Relaxed structures: Au(111) on Nb2O5(100) (B-type pentoxide structure)

The metal film is strained to fit the substrate, and the learned potential PET-MAD placed it. DFT then relaxed the substrate's upper half and the film's two nearest planes, with the rest of the film rigid.

The substrate's slab alone (32 Nb and 80 O atoms), relaxed in r2SCAN+rVV10:
112
Lattice="4.8681 5.5486 0 -9.7362 11.0973 0 0 0 32.2048" pbc="T T F"
O 0.163 0.683 5.501
O -0.161 3.457 5.5
O -4.705 6.231 5.501
O 0.163 6.231 5.501
O -5.029 9.005 5.5
O -0.161 9.005 5.5
O -4.705 11.78 5.501
O -5.029 14.554 5.5
Nb -1.082 1.837 6.291
O -2.546 3.198 6.31
O 2.322 3.198 6.31
Nb -3.788 4.612 6.29
Nb 1.08 4.612 6.29
O -2.32 5.971 6.311
O 2.548 5.971 6.311
Nb -5.95 7.386 6.291
Nb -1.082 7.386 6.291
O -7.414 8.746 6.31
O -2.546 8.746 6.31
Nb -8.656 10.16 6.29
Nb -3.788 10.16 6.29
O -7.188 11.52 6.311
O -2.32 11.52 6.311
Nb -5.95 12.934 6.291
O -0.503 1.952 8.089
O 0.503 4.726 8.088
O -5.371 7.501 8.089
O -0.503 7.501 8.089
O -4.365 10.275 8.088
O 0.503 10.275 8.088
O -5.371 13.049 8.089
O -4.365 15.823 8.088
O -2.157 3.862 9.42
O 2.711 3.862 9.42
O -2.711 6.636 9.42
O 2.157 6.636 9.42
O -7.025 9.411 9.42
O -2.157 9.411 9.42
O -7.579 12.185 9.42
O -2.711 12.185 9.42
Nb -1.182 2.398 9.815
Nb -3.686 5.172 9.814
Nb 1.182 5.172 9.814
Nb -6.05 7.947 9.815
Nb -1.182 7.947 9.815
Nb -8.554 10.72 9.814
Nb -3.686 10.72 9.814
Nb -6.05 13.495 9.815
O -0.35 0.518 10.629
O 0.35 3.292 10.629
O -5.218 6.066 10.629
O -0.35 6.066 10.629
O -4.518 8.841 10.629
O 0.35 8.841 10.629
O -5.218 11.615 10.629
O -4.518 14.389 10.629
O -2.783 5.006 11.715
O 2.087 5.008 11.721
O -2.088 7.786 11.718
O 2.78 7.78 11.718
O -7.651 10.555 11.714
O -2.781 10.557 11.722
O -6.956 13.333 11.718
O -2.087 13.329 11.718
Nb 1.253 3.133 12.537
Nb -1.255 5.904 12.529
Nb 3.618 5.904 12.535
Nb -3.617 8.681 12.538
Nb 1.252 8.675 12.532
Nb -6.123 11.452 12.528
Nb -1.249 11.453 12.532
Nb -3.617 14.225 12.533
O 0.273 1.669 12.927
O -0.277 4.442 12.928
O -4.594 7.218 12.929
O 0.274 7.213 12.928
O -5.145 9.989 12.927
O -0.274 9.989 12.928
O -4.593 12.761 12.928
O -5.142 15.536 12.928
O -1.959 6.355 14.241
O -6.825 11.898 14.241
O -2.92 3.57 14.251
O 1.923 3.576 14.267
O 2.949 6.34 14.267
O -7.795 9.126 14.251
O -2.954 9.127 14.273
O -1.916 11.898 14.265
O 0.094 5.111 16.018
Nb -1.365 6.487 16.034
O -0.135 7.891 15.971
Nb 1.373 9.221 16.05
O -4.769 10.664 16.036
O 0.096 10.652 16.029
Nb -6.235 12.038 16.034
O -5.014 13.444 15.967
O -0.135 2.339 16.07
Nb 1.335 3.706 16.065
Nb 3.531 6.45 16.065
O -4.997 7.888 16.108
Nb -3.536 9.253 16.071
Nb -1.339 11.991 16.064
Nb -3.496 14.771 16.054
O -4.78 16.199 16.066
O -2.284 4.849 16.828
O 2.238 7.618 16.836
O -7.151 10.393 16.825
O -7.48 13.165 16.843
O -2.64 13.164 16.826
O 2.565 4.85 16.872
O -2.597 7.626 16.851
O -2.29 10.403 16.869

The substrate's slab alone (32 Nb and 80 O atoms), relaxed in r2SCAN+rVV10:
112
Lattice="4.8681 5.5486 0 -9.7362 11.0973 0 0 0 32.2048" pbc="T T F"
O 0.163 0.683 5.501
O -0.161 3.457 5.5
O -4.705 6.231 5.501
O 0.163 6.231 5.501
O -5.029 9.005 5.5
O -0.161 9.005 5.5
O -4.705 11.78 5.501
O -5.029 14.554 5.5
Nb -1.082 1.837 6.291
O -2.546 3.198 6.31
O 2.322 3.198 6.31
Nb -3.788 4.612 6.29
Nb 1.08 4.612 6.29
O -2.32 5.971 6.311
O 2.548 5.971 6.311
Nb -5.95 7.386 6.291
Nb -1.082 7.386 6.291
O -7.414 8.746 6.31
O -2.546 8.746 6.31
Nb -8.656 10.16 6.29
Nb -3.788 10.16 6.29
O -7.188 11.52 6.311
O -2.32 11.52 6.311
Nb -5.95 12.934 6.291
O -0.503 1.952 8.089
O 0.503 4.726 8.088
O -5.371 7.501 8.089
O -0.503 7.501 8.089
O -4.365 10.275 8.088
O 0.503 10.275 8.088
O -5.371 13.049 8.089
O -4.365 15.823 8.088
O -2.157 3.862 9.42
O 2.711 3.862 9.42
O -2.711 6.636 9.42
O 2.157 6.636 9.42
O -7.025 9.411 9.42
O -2.157 9.411 9.42
O -7.579 12.185 9.42
O -2.711 12.185 9.42
Nb -1.182 2.398 9.815
Nb -3.686 5.172 9.814
Nb 1.182 5.172 9.814
Nb -6.05 7.947 9.815
Nb -1.182 7.947 9.815
Nb -8.554 10.72 9.814
Nb -3.686 10.72 9.814
Nb -6.05 13.495 9.815
O -0.35 0.518 10.629
O 0.35 3.292 10.629
O -5.218 6.066 10.629
O -0.35 6.066 10.629
O -4.518 8.841 10.629
O 0.35 8.841 10.629
O -5.218 11.615 10.629
O -4.518 14.389 10.629
O -2.784 5.008 11.718
O 2.084 5.008 11.718
O -2.084 7.783 11.718
O 2.784 7.783 11.718
O -7.652 10.557 11.718
O -2.784 10.557 11.718
O -6.952 13.331 11.718
O -2.084 13.331 11.718
Nb 1.252 3.127 12.534
Nb -1.251 5.901 12.532
Nb 3.617 5.901 12.532
Nb -3.616 8.676 12.534
Nb 1.252 8.676 12.534
Nb -6.119 11.45 12.532
Nb -1.251 11.45 12.532
Nb -3.616 14.225 12.534
O 0.278 1.663 12.927
O -0.277 4.437 12.927
O -4.59 7.211 12.927
O 0.278 7.211 12.927
O -5.146 9.985 12.927
O -0.277 9.985 12.927
O -4.59 12.76 12.927
O -5.146 15.534 12.927
O -2.937 3.573 14.26
O 1.931 3.573 14.26
O -1.932 6.347 14.257
O 2.936 6.347 14.257
O -7.805 9.122 14.26
O -2.937 9.122 14.26
O -6.801 11.896 14.257
O -1.932 11.896 14.257
O -0.123 2.329 16.036
O 0.104 5.1 16.039
O -4.991 7.878 16.036
O -0.123 7.878 16.036
O -4.764 10.649 16.039
O 0.104 10.649 16.039
O -4.991 13.427 16.036
O -4.764 16.197 16.039
Nb 1.353 3.685 16.059
Nb -1.352 6.461 16.055
Nb 3.516 6.461 16.055
Nb -3.515 9.234 16.059
Nb 1.353 9.234 16.059
Nb -6.22 12.009 16.055
Nb -1.352 12.009 16.055
Nb -3.515 14.782 16.059
O -2.282 4.843 16.85
O 2.586 4.843 16.85
O -2.605 7.615 16.845
O 2.263 7.615 16.845
O -7.15 10.392 16.85
O -2.282 10.392 16.85
O -7.473 13.164 16.845
O -2.605 13.164 16.845

The strained film alone (60 Au atoms), relaxed in r2SCAN+rVV10:
60
Lattice="4.8681 5.5486 0 -9.7362 11.0973 0 0 0 32.2048" pbc="T T F"
Au -0.805 1.218 19.055
Au -2.752 3.438 19.055
Au 0.169 3.808 19.055
Au 3.09 4.177 19.055
Au -4.699 5.657 19.055
Au -1.778 6.027 19.055
Au 1.143 6.397 19.055
Au -6.646 7.876 19.055
Au -3.726 8.246 19.055
Au -0.805 8.616 19.055
Au -8.594 10.096 19.055
Au -5.673 10.466 19.055
Au -2.752 10.836 19.055
Au -7.62 12.685 19.055
Au -4.699 13.055 19.055
Au 0.541 2.191 21.465
Au -1.407 4.411 21.465
Au 1.514 4.781 21.465
Au 4.435 5.151 21.465
Au -3.354 6.63 21.465
Au -0.433 7 21.465
Au 2.488 7.37 21.465
Au -5.301 8.85 21.465
Au -2.38 9.22 21.465
Au 0.541 9.589 21.465
Au -7.248 11.069 21.465
Au -4.328 11.439 21.465
Au -1.407 11.809 21.465
Au -6.275 13.658 21.465
Au -3.354 14.028 21.465
Au -1.033 2.805 23.825
Au 1.888 3.174 23.825
Au -2.98 5.024 23.825
Au -0.06 5.394 23.825
Au 2.861 5.764 23.825
Au -4.928 7.243 23.825
Au -2.007 7.613 23.825
Au 0.914 7.983 23.825
Au -6.875 9.463 23.825
Au -3.954 9.833 23.825
Au -1.033 10.203 23.825
Au -8.822 11.682 23.825
Au -5.901 12.052 23.825
Au -2.98 12.422 23.825
Au -4.928 14.642 23.825
Au -0.709 1.202 26.192
Au -2.656 3.421 26.192
Au 0.265 3.791 26.192
Au 3.186 4.161 26.192
Au -4.603 5.641 26.192
Au -1.682 6.01 26.192
Au 1.239 6.38 26.192
Au -6.55 7.86 26.192
Au -3.629 8.23 26.192
Au -0.709 8.6 26.192
Au -8.498 10.079 26.192
Au -5.577 10.449 26.192
Au -2.656 10.819 26.192
Au -7.524 12.669 26.192
Au -4.603 13.039 26.192
